Relaxed structures from a DFT study of these cases:
- an O vacancy with added S near the interface of amorphous SiO2 on amorphous InGaZnO4 (model 2)
- an O vacancy near the interface of amorphous SiO2 on amorphous InGaZnO4 (model 2)

They can include metastable forms and reference structures, such as a clean host or a free molecule. Learned potentials proposed many of the starting structures, and made any amorphous part.

A periodic cell (Ga20In20O149SSi35Zn20, charge +4, net moment 2 μB), relaxed in HSE06:
245
Lattice="11 0 0 0 11 0 0 0 26.7144" pbc="T T T"
In 8.332 5.707 0.031
In 0.052 9.037 0.067
O 3.521 9.112 0.098
Zn 8.967 1.268 0.214
O 6.937 1.469 0.162
Zn 10.714 3.564 0.578
O 7.183 3.946 0.581
Zn 5.855 0.097 0.809
O 6.708 6.88 0.755
O 6.763 9.431 0.94
Ga 2.566 10.58 1.048
O 9.676 10.639 1.055
Zn 2.708 7.618 1.188
O 9.826 7.912 1.351
Zn 2.315 2.668 1.668
O 3.96 6.298 1.735
O 4.252 0.063 1.764
O 9.534 2.463 1.789
O 1.501 9.237 1.801
O 0.956 4.171 2.013
O 1.655 0.922 2.117
O 9.035 5.391 2.07
In 8.456 9.161 2.25
Zn 10.739 6.547 2.305
Zn 10.646 0.834 2.39
In 7.909 3.489 2.599
In 5.74 6.669 2.591
O 1.493 6.904 2.978
O 3.346 3.385 3.093
In 2.829 5.348 3.214
O 6.564 2.155 3.444
Ga 4.607 10.343 3.432
O 9.131 10.774 3.367
O 7.436 7.698 3.49
Ga 1.662 8.656 3.607
O 6.769 5.139 3.7
In 0.077 3.64 3.793
Ga 8.499 6.04 3.812
O 3.57 8.854 3.782
O 6.398 10.303 3.87
Zn 4.764 2.536 3.983
Zn 1.955 0.837 4.153
O 0.212 1.678 4.255
O 9.169 4.095 4.398
O 4.466 6.341 4.44
O 10.062 6.774 4.411
O 3.895 0.703 4.462
Ga 7.12 0.858 4.611
O 0.959 10.05 4.613
Zn 10.104 0.149 5.091
O 1.51 4.677 5.129
Zn 6.869 8.736 5.169
Ga 5.74 5.252 5.371
Ga 3.744 7.809 5.458
O 8.615 1.369 5.589
O 1.805 7.818 5.601
O 4.574 3.732 5.653
Ga 2.766 3.62 6.076
In 0.215 6.362 6.081
O 5.021 9.096 6.124
O 8.331 9.633 6.099
O 6.139 1.067 6.306
O 2.448 1.803 6.333
O 6.663 6.863 6.257
In 9.027 3.334 6.396
O 7.037 4.326 6.441
Ga 1.103 9.475 6.437
In 4.239 0.184 6.486
O 10.956 10.942 6.901
O 4.014 6.707 7.002
O 9.527 5.388 7.099
Zn 7.906 0.496 7.294
Ga 0.911 1.426 7.34
Zn 6.118 2.822 7.287
O 10.889 2.958 7.317
O 2.652 10.007 7.283
Ga 7.76 5.872 7.358
O 10.859 8.33 7.484
Zn 5.508 7.809 7.626
Ga 9.086 8.911 7.551
O 2.693 4.102 7.889
O 8.02 2.376 8.131
Ga 2.966 5.956 8.223
O 1.075 6.128 8.16
Zn 0.619 4.26 8.482
O 4.477 0.628 8.62
O 8.296 7.549 8.582
O 8.41 10.222 8.76
Zn 3.313 2.5 8.918
O 1.636 1.429 9.053
O 5.369 3.125 9.057
O 7.112 5.41 9.08
In 3.538 9.771 9.123
Ga 0.565 7.767 9.217
O 2.488 7.836 9.429
O 5.347 8.582 9.392
O 4.161 5.803 9.703
Ga 8.558 2.763 9.829
Ga 5.643 4.714 9.955
Ga 8.639 6.138 9.955
Zn 9.913 10.599 9.987
O 9.875 1.527 10.133
In 7.28 8.947 10.12
O 0.468 9.475 10.101
In 5.298 1.385 10.417
O 9.243 4.404 10.405
Ga 0.611 1.987 10.452
O 1.029 3.822 10.466
O 10.413 6.888 10.471
O 3.689 2.675 10.946
Ga 3.337 6.996 10.853
O 3.446 10.697 11.014
O 7.317 2.08 11.134
O 6.18 10.559 11.271
O 7.862 7.135 11.37
Zn 10.816 5.024 11.473
O 8.843 9.692 11.496
Ga 2.627 3.934 11.651
In 1.566 10.102 11.746
O 5.969 4.788 11.782
O 0.701 0.987 11.966
O 2.677 5.734 11.963
O 2.994 8.304 12.169
In 7.802 0.362 12.342
In 4.616 9.665 12.344
In 9.705 7.869 12.414
Zn 6.746 3.269 12.709
In 6.874 6.263 13.039
O -0.001 6.056 13.095
O 1.743 3.526 13.154
Zn 1.776 7.021 13.225
O 0.415 8.864 13.297
O 5.668 8.132 13.352
O 6.128 1.566 13.467
O 7.993 4.433 13.752
O 2.073 10.741 13.838
In 0.975 1.719 13.879
O 10.271 3.071 14.105
O 8.379 7.374 14.074
O 8.383 10.896 14.176
O 5.189 10.336 14.414
In 0.838 4.699 14.646
S 5.023 5.278 14.601
Si 0.976 9.799 14.555
Si 5.417 0.958 14.788
Si 9.023 3.778 14.831
Si 5.408 8.736 14.859
O 3.926 1.549 14.981
O 10.87 10.918 15.037
O 2.071 6.443 15.158
O 4.011 8.216 15.423
Si 9.294 10.597 15.434
O 1.649 2.878 15.578
Si 8.186 7.89 15.612
O 8.133 2.847 15.781
O 9.889 4.871 15.826
O 6.679 8.497 15.79
O 1.497 8.91 15.764
O 9.298 9.031 15.844
O 6.277 1.066 16.142
Si 3.091 2.369 16.114
O 5.282 5.709 16.101
Si 2.581 7.733 16.05
O 4.077 3.558 16.504
O 8.838 0.476 16.688
Si 7.697 1.609 16.732
O 8.318 6.707 16.69
Si 9.37 5.616 17.254
O 2.782 1.462 17.375
Si 4.832 4.642 17.371
O 2.777 7.585 17.615
O 6.21 4.225 17.988
O 10.526 6.322 18.1
O 8.735 4.484 18.17
O 7.587 2.096 18.252
O 0.532 0.691 18.387
O 3.849 5.202 18.462
Si 1.842 1.627 18.676
Si 7.501 3.628 18.752
O 1.389 3.133 19.074
Si 2.645 7.973 19.198
O 9.779 9.687 19.33
O 3.047 9.502 19.461
O 1.146 7.612 19.629
Si 10.758 10.959 19.613
Si 10.909 6.597 19.687
O 2.792 1.088 19.86
Si 3.893 5.524 20.07
O 3.615 7.097 20.127
O 7.423 3.75 20.332
O 9.864 1.08 20.373
O 0.259 5.16 20.352
Si 1.329 3.942 20.499
O 9.758 7.382 20.522
Si 2.537 10.633 20.509
O 5.345 5.27 20.634
O 0.944 10.46 20.607
Si 9.277 8.926 20.712
O 2.779 4.61 20.779
O 7.694 8.97 21.078
Si 6.491 4.492 21.438
O 1.009 2.888 21.69
Si 9.372 0.572 21.837
O 7.758 0.508 21.949
O 9.819 9.963 21.9
O 3.182 10.614 21.956
O 5.786 3.355 22.319
O 7.318 5.579 22.255
O 5.62 9.896 22.305
Si 7.212 9.993 22.273
O 10.055 1.553 22.915
Si 4.391 10.66 22.998
Si 0.477 2.312 23.107
O 4.887 1.134 23.413
O 9.585 5.019 23.383
O 8.866 7.444 23.435
Si 8.25 5.937 23.517
Si 5.258 2.671 23.65
O 7.776 9.728 23.782
O 1.375 1.276 24.007
O 3.89 3.376 24.208
O 0.474 3.531 24.156
O 0.906 6.056 24.287
O 3.879 9.932 24.337
Si 8.847 8.707 24.442
Si 10.756 4.926 24.459
O 6.399 2.874 24.796
O 3.199 7.374 24.795
O 7.505 5.666 24.895
O 10.242 9.303 24.936
Si 3.995 8.683 25.329
Si 2.035 6.41 25.381
O 5.569 8.324 25.463
Si 1.157 1.317 25.62
Si 3.413 3.564 25.724
O 8.162 8.168 25.845
O 2.725 5.007 25.933
O 10.199 4.928 26.013
O 10.737 1.867 26.178
O 2.309 2.424 26.267
O 1.486 10.866 26.263
Si 6.296 2.925 26.404
O 1.308 7.191 26.602
Si 6.72 8.216 26.55
O 4.691 3.2 26.709
